Relaxed structures from a DFT study of the reaction Cu(dmap)2* → Cu(dmap)* + dmap* on Al-terminated θ-CuAl2(001) precovered with 5.5 CH3 per nm²

They can include metastable forms and reference structures, such as a clean host or a free molecule. Learned potentials proposed many of the starting structures, and made any amorphous part.

A slab (Al80C10Cu30H30), relaxed in rev-vdW-DF2 with the first 60 atoms held:
150
Lattice="13.5152 0 0 0 13.5152 0 0 0 27.5" pbc="T T F"
Al 2.275 0.068 6
Al 5.474 0.428 6
Al 13.447 2.275 6
Al 3.131 2.635 6
Al 7.681 2.771 6
Al 10.88 3.131 6
Al 5.338 4.978 6
Al 8.537 5.338 6
Al 13.087 5.474 6
Al 2.771 5.834 6
Al 10.744 7.681 6
Al 0.428 8.041 6
Al 4.978 8.177 6
Al 8.177 8.537 6
Al 2.635 10.384 6
Al 5.834 10.744 6
Al 10.384 10.88 6
Al 0.068 11.24 6
Al 8.041 13.087 6
Al 11.24 13.447 6
Cu 0 0 7.218
Cu 9.461 1.352 7.218
Cu 5.406 2.703 7.218
Cu 1.352 4.055 7.218
Cu 10.812 5.406 7.218
Cu 6.758 6.758 7.218
Cu 2.703 8.109 7.218
Cu 12.164 9.461 7.218
Cu 8.109 10.812 7.218
Cu 4.055 12.164 7.218
Al 3.987 0.924 8.435
Al 7.186 1.284 8.435
Al 11.736 1.419 8.435
Al 1.419 1.779 8.435
Al 9.393 3.627 8.435
Al 12.591 3.987 8.435
Al 3.627 4.122 8.435
Al 6.826 4.482 8.435
Al 1.284 6.33 8.435
Al 4.482 6.69 8.435
Al 9.033 6.826 8.435
Al 12.232 7.186 8.435
Al 6.69 9.033 8.435
Al 9.889 9.393 8.435
Al 0.924 9.529 8.435
Al 4.122 9.889 8.435
Al 12.096 11.736 8.435
Al 1.779 12.096 8.435
Al 6.33 12.232 8.435
Al 9.529 12.591 8.435
Cu 0 0 9.653
Cu 9.461 1.352 9.653
Cu 5.406 2.703 9.653
Cu 1.352 4.055 9.653
Cu 10.812 5.406 9.653
Cu 6.758 6.758 9.653
Cu 2.703 8.109 9.653
Cu 12.164 9.461 9.653
Cu 8.109 10.812 9.653
Cu 4.055 12.164 9.653
Al 5.27 5.007 10.739
Al 13.139 5.539 10.719
Al 5.457 0.396 10.806
Al 13.506 2.244 10.844
Al 7.676 2.776 10.801
Al 10.948 3.084 10.824
Al 8.515 5.325 10.793
Al 10.76 7.689 10.84
Al 8.178 8.533 10.811
Al 5.806 10.72 10.808
Al 0.07 11.243 10.826
Al 8.011 13.073 10.77
Al 2.286 0.073 10.899
Al 3.131 2.581 10.872
Al 2.718 5.871 10.901
Al 0.469 8.112 10.904
Al 4.917 8.146 10.88
Al 2.666 10.335 10.869
Al 10.393 10.945 10.899
Al 11.25 13.458 11.003
Cu 9.465 1.357 12.113
Cu 5.401 2.651 12.108
Cu 1.41 4.03 12.104
Cu 10.783 5.405 12.103
Cu 6.713 6.771 12.097
Cu 8.065 10.8 12.102
Cu 13.502 0.026 12.195
Cu 12.172 9.479 12.174
Cu 4.094 12.112 12.174
Cu 2.693 8.067 12.253
Al 7.163 1.06 12.947
Al 3.769 4.324 12.947
Al 9.246 3.67 13.034
Al 12.59 4.008 12.96
Al 12.482 7.014 12.96
Al 6.445 9.1 12.956
Al 1.768 11.828 12.955
Al 6.757 4.513 13.077
Al 8.986 6.8 13.111
Al 9.839 9.269 13.051
Al 9.263 12.632 13.239
Al 4.473 0.713 13.415
Al 11.574 1.453 13.469
Al 0.842 2.004 13.49
Al 12.668 11.549 13.533
Al 6.282 11.923 13.545
Al 1.545 6.116 13.572
Al 4.625 6.899 13.568
Al 0.809 9.169 13.593
Al 3.843 9.924 13.595
C 9.556 12.307 15.177
C 4.248 0.996 15.366
C 11.097 1.696 15.409
H 9.31 11.263 15.427
C 1.108 1.93 15.457
C 1.756 5.662 15.516
C 5.031 6.932 15.532
C 0.316 8.812 15.512
C 6.304 11.741 15.541
C 12.789 11.844 15.508
H 10.557 12.532 15.545
H 10.051 1.422 15.608
H 4.054 2.054 15.593
H 11.209 2.774 15.623
H 2.317 4.724 15.646
H 12.732 8.775 15.591
C 3.508 10.004 15.57
H 6.003 7.412 15.725
H 8.856 12.957 15.722
H 3.459 0.384 15.824
H 5.206 0.724 15.833
H 1.15 0.894 15.824
H 2.006 2.459 15.794
H 0.326 11.696 15.794
H 12.526 12.878 15.763
H 0.238 2.421 15.92
H 5.088 5.891 15.894
H 0.712 7.865 15.896
H 2.795 9.23 15.881
H 6.755 10.793 15.875
H 3.111 10.981 15.889
H 0.756 5.516 15.957
H 5.293 11.808 15.959
H 6.894 12.564 15.97
H 11.736 1.162 16.127
H 2.274 6.44 16.092
H 4.271 7.452 16.13
H 4.45 9.825 16.105
H 12.174 11.159 16.107
H 0.671 9.616 16.17
